Relaxed surfaces of HfAlGa2 (P4/mmm)

Miller indices refer to the conventional cell with roughly a = 4.1 Å, c = 4.1 Å. A slab's termination, or an adsorbate's site, needn't be the most stable one. Unless it was free, the lattice is the bulk crystal's, which may come from another functional.

A (111) slab (7 Al, 14 Ga and 7 Hf atoms), relaxed in r2SCAN:
28
Lattice="5.7146 0 0 2.7785 4.9936 0 0 0 29.0572" pbc="T T F"
Al 4.192 2.465 7.318
Ga 7.055 2.472 7.277
Ga 5.59 4.963 7.277
Hf 8.448 4.967 7.657
Ga 5.598 1.643 9.82
Ga 4.158 4.093 9.82
Al 6.937 4.079 9.807
Hf 2.737 1.61 9.922
Al 1.301 0.765 12.205
Ga 4.148 0.762 12.192
Ga 2.682 3.254 12.192
Hf 5.539 3.257 12.203
Al 4.089 2.404 14.529
Ga 6.946 2.404 14.529
Ga 5.478 4.901 14.529
Hf 8.335 4.901 14.529
Hf 2.639 1.552 16.854
Ga 5.495 1.554 16.866
Ga 4.03 4.046 16.866
Al 6.877 4.043 16.852
Hf 5.44 3.199 19.135
Ga 4.02 0.715 19.238
Ga 2.58 3.165 19.238
Al 1.24 0.729 19.25
Hf 8.223 4.835 21.401
Al 3.985 2.343 21.739
Ga 6.837 2.337 21.78
Ga 5.366 4.838 21.78

A (221) slab (16 Al, 32 Ga and 16 Hf atoms), relaxed in r2SCAN:
64
Lattice="5.7928 0 0 0 16.9588 0 0 0 25.8888" pbc="T T F"
Ga 1.366 1.148 7.593
Ga 4.426 1.148 7.593
Al 2.896 7.341 8.025
Al 0 15.785 8.054
Hf 0 7.318 8.342
Hf 2.896 15.908 8.418
Ga 1.47 5.032 8.712
Ga 4.323 5.032 8.712
Ga 1.44 13.53 8.676
Ga 4.353 13.53 8.676
Al 0 2.776 9.273
Al 2.896 11.302 9.336
Hf 2.896 2.712 9.595
Hf 0 11.328 9.674
Ga 1.506 8.937 9.955
Ga 4.287 8.937 9.955
Ga 1.396 0.364 10.268
Ga 4.397 0.364 10.268
Al 0 6.455 10.913
Hf 2.896 6.524 10.949
Al 2.896 14.904 10.967
Hf 0 14.969 11.039
Ga 1.45 4.128 11.539
Ga 4.343 4.128 11.539
Ga 1.464 12.617 11.605
Ga 4.329 12.617 11.605
Al 0 10.22 12.198
Hf 2.896 10.229 12.204
Hf 0 1.784 12.286
Al 2.896 1.779 12.282
Ga 1.442 7.884 12.881
Ga 4.351 7.884 12.881
Ga 1.442 16.353 13.008
Ga 4.351 16.353 13.008
Hf 0 5.494 13.603
Al 2.896 5.498 13.607
Al 0 14.016 13.691
Hf 2.896 14.007 13.685
Ga 1.45 3.149 14.35
Ga 4.343 3.149 14.35
Ga 1.464 11.619 14.284
Ga 4.329 11.619 14.284
Hf 0 9.267 14.85
Hf 2.896 0.754 14.94
Al 2.896 9.332 14.922
Al 0 0.823 14.976
Ga 1.396 6.914 15.62
Ga 4.397 6.914 15.62
Ga 1.506 15.299 15.934
Ga 4.287 15.299 15.934
Hf 0 12.908 16.214
Hf 2.896 4.566 16.293
Al 0 4.501 16.615
Al 2.896 12.934 16.553
Ga 1.47 2.246 17.177
Ga 4.323 2.246 17.177
Ga 1.44 10.706 17.213
Ga 4.353 10.706 17.213
Hf 2.896 8.329 17.47
Hf 0 16.918 17.546
Al 0 8.452 17.835
Al 2.896 16.895 17.864
Ga 1.366 6.13 18.296
Ga 4.426 6.13 18.296

A (212) slab (16 Al, 32 Ga and 16 Hf atoms), relaxed in r2SCAN:
64
Lattice="5.7146 0 0 -0.1576 17.3519 0 0 0 25.7879" pbc="T T F"
Ga 4.421 1.297 7.519
Al 1.431 1.313 7.566
Ga 2.864 7.658 7.982
Ga -0.063 16.293 7.977
Hf 0.02 7.611 8.343
Hf 2.792 16.383 8.416
Al 1.526 5.287 8.687
Ga 4.32 5.278 8.65
Ga 1.409 13.964 8.661
Al 4.286 13.984 8.703
Ga 0.072 2.985 9.221
Ga 2.872 11.666 9.247
Hf 2.942 2.93 9.574
Hf 0.021 11.72 9.646
Al 1.554 9.283 9.974
Ga 4.302 9.276 9.984
Ga 1.52 0.533 10.242
Al 4.486 0.55 10.218
Ga 0.081 6.762 10.873
Hf 2.939 6.829 10.911
Ga 2.88 15.453 10.941
Hf 0.026 15.491 10.988
Ga 1.552 4.395 11.506
Al 4.419 4.394 11.494
Al 1.521 13.095 11.536
Ga 4.319 13.089 11.551
Hf 0.178 2.015 12.25
Ga 3.031 2.003 12.234
Ga 0.087 10.671 12.168
Hf 2.944 10.657 12.18
Ga 1.534 8.263 12.836
Al 4.412 8.263 12.827
Al 1.46 16.931 12.961
Ga 4.338 16.931 12.952
Hf 0.137 5.828 13.538
Ga 2.999 5.839 13.554
Ga 0.07 14.523 13.619
Hf 2.928 14.537 13.608
Ga 1.553 12.105 14.237
Al 1.611 3.448 14.294
Ga 4.478 3.447 14.282
Al 4.351 12.099 14.252
Hf 0.132 9.703 14.8
Ga 2.992 9.741 14.847
Hf 3.091 1.014 14.877
Ga 0.235 1.081 14.914
Ga 4.51 7.309 15.546
Al 1.544 7.293 15.57
Ga 1.57 15.919 15.804
Al 4.319 15.912 15.814
Hf 0.137 13.474 16.141
Hf 3.088 4.912 16.214
Ga 3 13.528 16.541
Ga 0.244 4.857 16.567
Ga 1.71 2.564 17.138
Al 4.504 2.556 17.101
Al 1.586 11.21 17.085
Ga 4.463 11.23 17.127
Hf 0.296 0.231 17.445
Hf 3.08 8.811 17.372
Ga 3.166 0.184 17.806
Ga 0.22 8.901 17.811
Al 4.598 6.529 18.222
Ga 1.609 6.546 18.269
